Relaxed structures from a DFT study of interstitial O in ZrO2 (P21/c)

They can include metastable forms, forms that only their symmetry keeps from distorting, and reference structures, such as a clean host or a free molecule. Many lattices were held, and may come from another functional. Learned potentials proposed many of the starting structures, and made any amorphous part.

A supercell with the defect (97 O and 48 Zr atoms, charge -1, net moment 1 μB), relaxed in HSE06:
145
Lattice="-4.2917 -10.4497 -5.2508 4.2917 -10.4497 5.2508 -11.1685 5.2249 5.2802" pbc="T T T"
Zr -3.378 -10.229 -3.703
O -4.949 -9.112 -2.72
O -4.495 -11.798 -2.47
O -4.489 -6.57 -2.488
O -2.612 -14.782 -1.827
O -2.614 -9.556 -1.826
O -7.766 -9.538 -1.799
O -2.603 -4.294 -1.842
Zr -6.059 -10.671 -1.477
Zr -6.051 -5.443 -1.511
Zr -3.809 -13.296 -1.078
Zr -8.964 -8.053 -1.078
Zr -3.808 -8.057 -1.078
O -2.101 -17.404 -0.781
O -2.107 -12.165 -0.78
O -12.423 -6.935 -0.77
O -7.257 -6.933 -0.765
O -2.097 -6.939 -0.787
O -7.256 -12.162 -0.746
O -0.198 -9.202 -0.157
O -0.217 -19.639 -0.088
O -5.375 -14.415 -0.104
O -0.248 -14.435 -0.132
O -10.534 -9.176 -0.112
O -5.378 -9.169 -0.086
O -10.532 -3.954 -0.113
O -5.36 -3.946 -0.121
O -0.233 -3.949 -0.117
O -10.09 -6.491 0.136
O -4.924 -6.494 0.14
O -4.924 -11.72 0.15
O -3.045 -13.975 0.801
O -8.217 -8.716 0.84
O -3.028 -8.749 0.793
O -3.034 -3.552 0.817
O -13.352 -3.521 0.824
O -8.19 -3.509 0.763
Zr -1.333 -18.077 1.116
Zr -6.489 -12.848 1.126
Zr -1.343 -12.839 1.123
Zr -1.303 -7.651 1.11
Zr -11.651 -7.613 1.112
Zr -6.505 -7.591 1.145
Zr -11.651 -2.389 1.126
Zr -6.494 -2.384 1.119
Zr -1.351 -2.397 1.171
Zr -4.242 -15.466 1.536
Zr 0.908 -15.446 1.518
Zr 1.074 -10.329 1.5
Zr -9.394 -10.245 1.537
Zr -9.402 -4.973 1.522
Zr 0.915 -5.005 1.526
Zr -4.251 -10.216 1.551
Zr -4.241 -5.021 1.554
Zr -4.237 0.212 1.551
O -2.56 -11.36 1.843
O -7.68 -11.346 1.846
O -7.687 -6.067 1.825
O -2.535 -16.593 1.851
O -2.523 -6.157 1.856
O -12.841 -6.131 1.869
O -7.7 -0.907 1.863
O -2.561 -0.928 1.944
O -5.802 -14.34 2.52
O -0.653 -14.347 2.498
O -0.6 -9.152 2.475
O -10.976 -9.108 2.516
O -5.83 -9.107 2.535
O -10.981 -3.88 2.51
O -5.797 -3.877 2.521
O -0.645 -3.908 2.531
O -5.797 1.34 2.508
O -5.351 -17.022 2.765
O -10.519 -11.817 2.774
O -5.364 -11.79 2.774
O -0.25 -11.814 2.773
O -10.498 -6.564 2.777
O -5.36 -6.565 2.765
O -0.189 -6.595 2.756
O -10.52 -1.331 2.781
O -5.361 -1.34 2.778
O -8.613 -4.207 3.338
O -8.634 -14.782 3.439
O -3.466 -14.775 3.417
O 1.736 -9.55 3.387
O -3.473 -9.532 3.414
O -3.46 -4.334 3.437
O -8.631 0.91 3.433
O -8.702 -9.66 3.452
Zr -6.924 -15.899 3.739
Zr -1.766 -10.664 3.721
Zr -1.76 -5.474 3.739
Zr -6.927 -0.225 3.745
Zr -12.086 -10.695 3.76
Zr -6.932 -10.677 3.759
Zr -12.068 -5.451 3.765
Zr -6.979 -5.413 3.77
Zr -12.08 -0.207 3.758
Zr -9.874 -8.111 4.13
Zr 0.497 -8.102 4.125
Zr -9.836 -13.304 4.179
Zr -4.666 -13.28 4.159
Zr 0.501 -13.265 4.174
Zr -4.706 -8.047 4.177
O -7.949 -7.28 4.193
Zr -9.836 -2.816 4.174
Zr -4.663 -2.841 4.168
Zr -9.842 2.388 4.163
O -8.119 -12.192 4.48
O -2.968 -12.149 4.474
O -2.962 -6.949 4.478
O -8.122 -1.693 4.502
O 2.107 -12.078 4.696
O -1.071 -9.18 5.119
O -6.234 -9.208 5.163
O -6.204 -3.921 5.151
O -10.939 -11.736 5.413
O -5.795 -11.729 5.402
O -0.646 -11.715 5.409
O -10.947 -6.547 5.406
O -5.731 -6.519 5.399
O -0.623 -6.507 5.383
O -8.244 -5.691 5.433
O -10.945 -1.26 5.408
O -5.783 -1.265 5.397
O -10.939 3.933 5.433
O 1.269 -8.779 6.034
O -9.079 -8.742 6.012
O -3.892 -8.754 6.054
O -3.895 -3.52 6.07
O -9.103 -3.425 6.115
O -9.063 1.708 6.058
Zr -7.429 -7.535 6.328
Zr -2.197 -7.623 6.355
Zr -7.349 -2.395 6.384
Zr -5.124 -10.208 6.796
Zr -5.115 -5.012 6.792
O -8.553 -11.339 7.111
O -3.391 -6.131 7.106
O -8.54 -0.881 7.117
O -8.763 -6.508 7.545
O -6.675 -9.077 7.779
O -6.69 -3.905 7.779
O -6.235 -6.531 8.024
Zr -7.789 -5.51 9.084
